Relaxed structures: R-3m Ge4As2Te7(0001) on F-43m GaAs(111)B

4 cells of Ge4As2Te7(0001) on 4 of GaAs(111)B, with [11-20] along [10-1]; the film is strained by −3.6% and −3.6% in the plane and +3.5% along its normal. The learned potential PET-MAD placed the film on the substrate, for up to three pairs of terminations. DFT then relaxed up to 6 Å on each side of the interface, with the rest of the substrate held and the rest of the film rigid, and the same atoms of each slab alone.

The interface (36 As, 28 Ga, 16 Ge and 28 Te atoms), relaxed in r2SCAN+rVV10:
108
Lattice="7.9899 0 0 -3.9949 6.9194 0 0 0 57.6" pbc="T T F"
Ga 3.992 2.481 6.682
Ga -2.154 5.673 6.683
Ga 2.153 5.671 6.678
As -0.003 0.291 6.766
As -1.746 3.308 6.764
As 1.741 3.31 6.763
As 0 6.915 6.826
Ga 0.002 0.004 9.247
Ga -1.991 3.454 9.247
Ga 1.993 3.455 9.244
Ga 0.003 6.918 9.322
As 1.993 1.155 10.111
As 6.001 1.155 10.112
As 0.002 4.604 10.111
As 3.996 4.611 10.101
Ga 1.998 1.153 12.548
Ga 5.992 1.153 12.548
Ga 0 4.613 12.548
Ga 3.995 4.613 12.548
As 0 2.307 13.364
As 3.995 2.307 13.364
As -1.998 5.766 13.364
As 1.998 5.766 13.364
Ga 0 2.307 15.81
Ga 3.995 2.307 15.81
Ga -1.998 5.766 15.81
Ga 1.998 5.766 15.81
As 0 0 16.626
As 3.995 0 16.626
As -1.997 3.46 16.626
As 1.997 3.46 16.626
Ga 0 0 19.072
Ga 3.995 0 19.072
Ga -1.997 3.46 19.072
Ga 1.997 3.46 19.072
As 1.998 1.153 19.887
As 5.992 1.153 19.887
As 0 4.613 19.887
As 3.995 4.613 19.887
Ga 1.998 1.153 22.334
Ga 5.992 1.153 22.334
Ga 0 4.613 22.334
Ga 3.995 4.613 22.334
As -0.021 2.296 23.133
As 4.015 2.295 23.129
As 1.996 5.789 23.136
As -2 5.767 23.191
Ga -0.139 2.239 25.597
Ga 4.117 2.235 25.595
Ga 1.985 5.917 25.601
Ga -2.014 5.773 25.688
As 1.988 3.463 25.914
As 3.975 0.001 26.604
As 7.982 0.004 26.615
As 5.981 3.473 26.604
Ga 2.016 3.43 28.226
Te 6.006 1.119 29.283
Te 2.015 1.052 29.391
Te -0.045 4.615 29.409
Te 4.07 4.61 29.408
As -0.04 2.261 30.896
As 4.003 2.267 30.931
As 1.991 5.779 30.909
As -2.015 5.74 31.683
Te 4.023 0 33.045
Te 5.99 3.406 33.038
Te 2.008 3.436 33.116
Te 3.975 6.913 33.063
Ge 2.011 1.112 34.799
Ge 6.005 1.112 34.799
Ge 0.013 4.572 34.799
Ge 4.008 4.572 34.799
Te 0.009 2.29 36.624
Te 4.004 2.29 36.624
Te -1.988 5.75 36.624
Te 2.007 5.75 36.624
Ge 2.01 3.422 38.418
Ge 6.005 3.422 38.418
Ge 0.013 6.882 38.418
Ge 4.008 6.882 38.418
Te 2.006 1.139 40.211
Te 6.001 1.139 40.211
Te 0.009 4.599 40.211
Te 4.004 4.599 40.211
Ge 0.013 2.269 42.056
Ge 4.008 2.269 42.056
Ge -1.985 5.729 42.056
Ge 2.01 5.729 42.056
Te 2.006 3.441 43.812
Te 6 3.441 43.812
Te 0.008 6.9 43.812
Te 4.003 6.9 43.812
Ge 2.01 1.111 45.683
Ge 6.005 1.111 45.683
Ge 0.013 4.571 45.683
Ge 4.008 4.571 45.683
Te 0.011 2.286 47.395
Te 4.006 2.286 47.395
Te -1.986 5.745 47.395
Te 2.009 5.745 47.395
As 2.016 3.418 49.296
As 6.011 3.418 49.296
As 0.018 6.877 49.296
As 4.013 6.877 49.296
Te 2.007 1.134 50.903
Te 6.002 1.134 50.903
Te 0.01 4.594 50.903
Te 4.004 4.594 50.903

The strained slab of R-3m Ge4As2Te7(0001) alone (8 As, 16 Ge and 28 Te atoms), relaxed in r2SCAN+rVV10:
52
Lattice="7.9899 0 0 -3.9949 6.9194 0 0 0 34.56" pbc="T T F"
Te 2.033 1.111 6.627
Te 6.028 1.111 6.627
Te 0.036 4.57 6.627
Te 4.03 4.57 6.627
As -0.046 2.292 8.201
As 3.949 2.292 8.201
As -2.044 5.752 8.201
As 1.951 5.752 8.201
Te -1.962 3.417 10.104
Te 2.033 3.416 10.104
Te -3.959 6.876 10.104
Te 0.036 6.876 10.104
Ge 2.005 1.109 11.844
Ge 6 1.109 11.844
Ge 0.008 4.568 11.844
Ge 4.003 4.568 11.844
Te 0.004 2.287 13.668
Te 3.999 2.287 13.668
Te -1.994 5.746 13.668
Te 2.001 5.746 13.668
Ge 2.005 3.419 15.462
Ge 6 3.419 15.462
Ge 0.008 6.879 15.462
Ge 4.003 6.879 15.462
Te 2.001 1.136 17.255
Te 5.996 1.136 17.255
Te 0.003 4.596 17.255
Te 3.998 4.596 17.255
Ge 0.007 2.266 19.1
Ge 4.002 2.266 19.1
Ge -1.99 5.725 19.1
Ge 2.005 5.725 19.1
Te 2 3.437 20.856
Te 5.995 3.437 20.856
Te 0.003 6.897 20.856
Te 3.998 6.897 20.856
Ge 2.005 1.108 22.727
Ge 6 1.108 22.727
Ge 0.007 4.568 22.727
Ge 4.002 4.568 22.727
Te 0.006 2.282 24.439
Te 4.001 2.282 24.439
Te -1.992 5.742 24.439
Te 2.003 5.742 24.439
As 2.01 3.415 26.34
As 6.005 3.415 26.34
As 0.013 6.874 26.34
As 4.008 6.874 26.34
Te 2.002 1.131 27.947
Te 5.997 1.131 27.947
Te 0.004 4.59 27.947
Te 3.999 4.59 27.947

The interface (36 As, 28 Ga, 16 Ge and 28 Te atoms), relaxed in r2SCAN+rVV10:
108
Lattice="7.9899 0 0 -3.9949 6.9194 0 0 0 60.48" pbc="T T F"
As -2.003 5.761 6.98
Ga -2.003 3.704 8.538
Ga -3.782 6.794 8.546
Ga -0.223 6.79 8.548
As 5.984 1.148 9.067
Ga 1.994 3.463 9.421
As 1.994 1.129 9.686
As -0.03 4.619 9.686
As 4.017 4.624 9.689
Ga 5.992 1.155 11.784
Ga 1.997 1.166 12.107
Ga 0.011 4.606 12.107
Ga 3.985 4.607 12.111
As 0 2.307 12.842
As 3.995 2.307 12.842
As -1.998 5.766 12.842
As 1.998 5.766 12.842
Ga 0 2.307 15.288
Ga 3.995 2.307 15.288
Ga -1.998 5.766 15.288
Ga 1.998 5.766 15.288
As 0 0 16.104
As 3.995 0 16.104
As -1.997 3.46 16.104
As 1.997 3.46 16.104
Ga 0 0 18.55
Ga 3.995 0 18.55
Ga -1.997 3.46 18.55
Ga 1.997 3.46 18.55
As 1.998 1.153 19.366
As 5.992 1.153 19.366
As 0 4.613 19.366
As 3.995 4.613 19.366
Ga 1.998 1.153 21.812
Ga 5.992 1.153 21.812
Ga 0 4.613 21.812
Ga 3.995 4.613 21.812
As 0 2.307 22.627
As 3.995 2.307 22.627
As -1.998 5.766 22.627
As 1.998 5.766 22.627
Ga -0.002 2.286 25.081
Ga 3.989 2.307 25.081
Ga -2.011 5.771 25.081
Ga 2.012 5.774 25.081
As -1.984 3.463 25.9
As 1.977 3.468 25.904
As -3.993 6.915 25.889
As 0.001 6.902 25.899
Ga 4.002 0.465 28.29
Ga 2.435 3.2 28.287
Ga 5.588 3.211 28.29
Ga -3.981 6.903 28.326
As 1.947 1.11 29.387
As 6.066 1.104 29.375
As 4 4.667 29.387
Te 0.008 2.281 32.143
Te 4.001 2.253 32.124
Te -1.961 5.697 32.112
Te 1.983 5.7 32.15
As 1.957 3.418 33.712
As 5.952 3.429 33.679
As -0.05 6.874 33.688
As 3.929 6.889 33.751
Te 1.996 1.098 35.677
Te 6.004 1.101 35.662
Te 0.003 4.566 35.688
Te 4.002 4.573 35.675
Ge -0.011 2.251 37.376
Ge 3.984 2.251 37.376
Ge -2.009 5.711 37.376
Ge 1.986 5.711 37.376
Te 1.982 3.429 39.201
Te 5.977 3.429 39.201
Te -0.015 6.889 39.201
Te 3.98 6.889 39.201
Ge 1.986 1.102 40.995
Ge 5.981 1.102 40.995
Ge -0.011 4.562 40.995
Ge 3.984 4.562 40.995
Te -0.016 2.279 42.788
Te 3.979 2.279 42.788
Te -2.013 5.738 42.788
Te 1.982 5.738 42.788
Ge 1.986 3.408 44.633
Ge 5.981 3.408 44.633
Ge -0.012 6.868 44.633
Ge 3.983 6.868 44.633
Te 1.981 1.12 46.389
Te 5.976 1.12 46.389
Te -0.016 4.58 46.389
Te 3.979 4.58 46.389
Ge -0.012 2.251 48.26
Ge 3.983 2.251 48.26
Ge -2.009 5.71 48.26
Ge 1.986 5.71 48.26
Te 1.984 3.425 49.972
Te 5.979 3.425 49.972
Te -0.013 6.885 49.972
Te 3.982 6.885 49.972
As 1.991 1.097 51.873
As 5.986 1.097 51.873
As -0.006 4.557 51.873
As 3.989 4.557 51.873
Te -0.015 2.273 53.48
Te 3.98 2.273 53.48
Te -2.012 5.733 53.48
Te 1.983 5.733 53.48
